Relaxed structures: Cmc21 MoP2(010) on P42/mnm ZnF2(110)

4 cells of MoP2(010) on 3 of ZnF2(110), with [100] along [001]; the film is strained by −0.5% and −0.8% in the plane and +0.3% along its normal. The learned potential PET-MAD placed the film on the substrate, for up to three pairs of terminations. DFT then relaxed up to 6 Å on each side of the interface, with the rest of the substrate held and the rest of the film rigid, and the same atoms of each slab alone.

The interface (72 F, 24 Mo, 48 P and 36 Zn atoms), relaxed in r2SCAN+rVV10:
180
Lattice="3.132 0 0 0 19.8681 0 0 0 50.4" pbc="T T F"
F 0.002 -0.001 7.201
F 0.002 6.622 7.201
F 0.002 13.245 7.201
Zn 1.568 0.003 8.338
Zn 1.568 6.626 8.338
Zn 1.568 13.248 8.338
F 1.57 2.089 8.357
F 1.568 4.542 8.369
F 1.57 8.712 8.357
F 1.568 11.164 8.369
F 1.57 15.335 8.357
F 1.568 17.787 8.369
Zn 0.004 3.315 8.572
Zn 0.004 9.938 8.572
Zn 0.004 16.56 8.572
F 3.132 0.009 9.773
F 3.132 6.632 9.773
F 3.132 13.254 9.773
F 0.001 3.308 10.537
F 0.001 9.93 10.537
F 0.001 16.553 10.537
Zn 0.001 0 11.769
F 1.568 1.308 11.817
F 1.568 5.313 11.814
Zn 0.001 6.622 11.769
F 1.568 7.931 11.817
F 1.568 11.936 11.814
Zn 0.001 13.245 11.769
F 1.568 14.553 11.817
F 1.568 18.559 11.814
Zn 1.567 3.31 11.85
Zn 1.567 9.933 11.85
Zn 1.567 16.555 11.85
F 0 3.311 13.116
F 0 9.934 13.116
F 0 16.557 13.116
F 0 0 13.816
F 0 6.623 13.816
F 0 13.245 13.816
Zn 1.566 0 15.122
F 1.566 2.005 15.122
Zn 0 3.311 15.122
F 1.566 4.617 15.122
Zn 1.566 6.623 15.122
F 1.566 8.628 15.122
Zn 0 9.934 15.122
F 1.566 11.24 15.122
Zn 1.566 13.245 15.122
F 1.566 15.251 15.122
Zn 0 16.557 15.122
F 1.566 17.863 15.122
F 0 0 16.428
F 0 6.623 16.428
F 0 13.245 16.428
F 0 3.311 17.127
F 0 9.934 17.127
F 0 16.557 17.127
Zn 0 0 18.433
F 1.566 1.306 18.433
Zn 1.566 3.311 18.433
F 1.566 5.317 18.433
Zn 0 6.623 18.433
F 1.566 7.929 18.433
Zn 1.566 9.934 18.433
F 1.566 11.94 18.433
Zn 0 13.245 18.433
F 1.566 14.551 18.433
Zn 1.566 16.557 18.433
F 1.566 18.562 18.433
F 0 3.311 19.739
F 0 9.934 19.739
F 0 16.557 19.739
F 0 0 20.438
F 0 6.623 20.438
F 0 13.245 20.438
Zn 1.555 6.614 21.704
Zn 0.018 16.557 21.714
F 1.582 17.826 21.714
Zn 1.564 19.865 21.75
F 1.555 2.027 21.773
Zn 3.119 3.301 21.803
F 1.552 4.594 21.767
F 1.541 8.671 21.795
Zn 3.11 9.94 21.777
F 1.55 11.226 21.766
Zn 1.598 13.234 21.764
F 1.588 15.224 21.77
F 3.112 6.651 22.927
F 3.129 19.821 22.977
F 0.065 13.122 23.097
F 0.045 16.563 23.728
F 3.087 3.334 23.898
F 3.01 10.139 23.902
F 1.503 1.298 24.675
F 1.493 7.992 24.713
F 1.742 14.639 24.743
F 1.627 18.576 24.749
F 1.551 5.351 24.753
Zn 3.117 6.628 24.896
Zn 1.561 16.635 24.933
Zn 3.125 0.065 25.036
Zn 1.418 9.954 25.141
Zn 0.168 13.39 25.099
Zn 1.515 3.296 25.167
F 1.717 12.023 25.383
F 2.6 16.775 26.552
F 2.544 2.174 26.66
F 2.568 6.82 26.759
P 0.896 9.326 27.403
P 0.736 19.267 27.386
P 0.86 4.294 27.468
P 0.746 14.126 27.476
Mo 2.453 7.816 28.627
Mo 2.362 17.733 28.592
Mo 2.429 2.846 28.699
Mo 2.351 12.762 28.748
P 0.831 0.911 28.905
P 0.895 5.871 28.929
P 0.818 10.853 28.925
P 0.787 15.807 28.88
P 0.858 8.348 30.442
P 0.801 18.267 30.415
P 0.857 3.374 30.486
P 0.793 13.317 30.525
Mo 2.388 0.309 30.718
Mo 2.431 5.294 30.735
Mo 2.397 10.253 30.73
Mo 2.367 15.221 30.716
P 0.854 6.798 31.941
P 0.809 16.726 31.93
P 0.828 1.804 31.952
P 0.829 11.738 31.968
P 2.395 4.296 33.035
P 2.395 9.263 33.035
P 2.395 14.23 33.035
P 2.395 19.197 33.035
Mo 0.828 2.807 34.245
Mo 0.828 7.774 34.245
Mo 0.828 12.741 34.245
Mo 0.828 17.708 34.245
P 2.393 0.915 34.501
P 2.393 5.883 34.501
P 2.393 10.85 34.501
P 2.393 15.817 34.501
P 2.393 3.398 36.076
P 2.393 8.365 36.076
P 2.393 13.332 36.076
P 2.393 18.299 36.076
Mo 0.827 0.32 36.332
Mo 0.827 5.287 36.332
Mo 0.827 10.254 36.332
Mo 0.827 15.221 36.332
P 2.394 1.812 37.541
P 2.394 6.779 37.541
P 2.394 11.746 37.541
P 2.394 16.713 37.541
P 0.825 4.272 38.622
P 0.825 9.239 38.622
P 0.825 14.206 38.622
P 0.825 19.173 38.622
Mo 2.393 2.801 39.838
Mo 2.393 7.768 39.838
Mo 2.393 12.735 39.838
Mo 2.393 17.702 39.838
P 0.828 0.893 40.067
P 0.828 5.86 40.067
P 0.828 10.827 40.067
P 0.828 15.794 40.067
Mo 2.393 0.33 41.812
P 0.827 3.377 41.761
Mo 2.393 5.297 41.812
P 0.827 8.344 41.761
Mo 2.393 10.264 41.812
P 0.827 13.311 41.761
Mo 2.393 15.231 41.812
P 0.827 18.278 41.761
P 0.826 1.713 43.178
P 0.826 6.68 43.178
P 0.826 11.647 43.178
P 0.826 16.614 43.178

The strained slab of Cmc21 MoP2(010) alone (24 Mo and 48 P atoms), relaxed in r2SCAN+rVV10:
72
Lattice="3.132 0 0 0 19.8681 0 0 0 28.8" pbc="T T F"
P 0.828 4.222 6.53
P 0.828 9.189 6.53
P 0.828 14.156 6.53
P 0.828 19.123 6.53
Mo 2.394 2.827 7.814
Mo 2.394 7.794 7.814
Mo 2.394 12.761 7.814
Mo 2.394 17.728 7.814
P 0.828 0.891 7.987
P 0.828 5.858 7.987
P 0.828 10.825 7.987
P 0.828 15.792 7.987
P 0.828 3.363 9.609
P 0.828 8.33 9.609
P 0.828 13.297 9.609
P 0.828 18.265 9.609
Mo 2.394 0.303 9.829
Mo 2.394 5.27 9.829
Mo 2.394 10.237 9.829
Mo 2.394 15.204 9.829
P 0.828 1.792 11.064
P 0.828 6.76 11.064
P 0.828 11.727 11.064
P 0.828 16.694 11.064
P 2.394 4.288 12.146
P 2.394 9.255 12.146
P 2.394 14.222 12.146
P 2.394 19.189 12.146
Mo 0.827 2.799 13.356
Mo 0.827 7.766 13.356
Mo 0.827 12.733 13.356
Mo 0.827 17.701 13.356
P 2.392 0.908 13.612
P 2.392 5.875 13.612
P 2.392 10.842 13.612
P 2.392 15.809 13.612
P 2.393 3.39 15.187
P 2.393 8.357 15.187
P 2.393 13.324 15.187
P 2.393 18.291 15.187
Mo 0.826 0.312 15.443
Mo 0.826 5.279 15.443
Mo 0.826 10.246 15.443
Mo 0.826 15.213 15.443
P 2.394 1.804 16.651
P 2.394 6.771 16.651
P 2.394 11.738 16.651
P 2.394 16.705 16.651
P 0.824 4.265 17.733
P 0.824 9.232 17.733
P 0.824 14.199 17.733
P 0.824 19.166 17.733
Mo 2.392 2.793 18.949
Mo 2.392 7.76 18.949
Mo 2.392 12.727 18.949
Mo 2.392 17.694 18.949
P 0.827 0.885 19.178
P 0.827 5.852 19.178
P 0.827 10.819 19.178
P 0.827 15.786 19.178
Mo 2.393 0.322 20.923
P 0.827 3.369 20.871
Mo 2.393 5.289 20.923
P 0.827 8.337 20.871
Mo 2.393 10.256 20.923
P 0.827 13.304 20.871
Mo 2.393 15.223 20.923
P 0.827 18.271 20.871
P 0.826 1.705 22.289
P 0.826 6.672 22.289
P 0.826 11.639 22.289
P 0.826 16.606 22.289
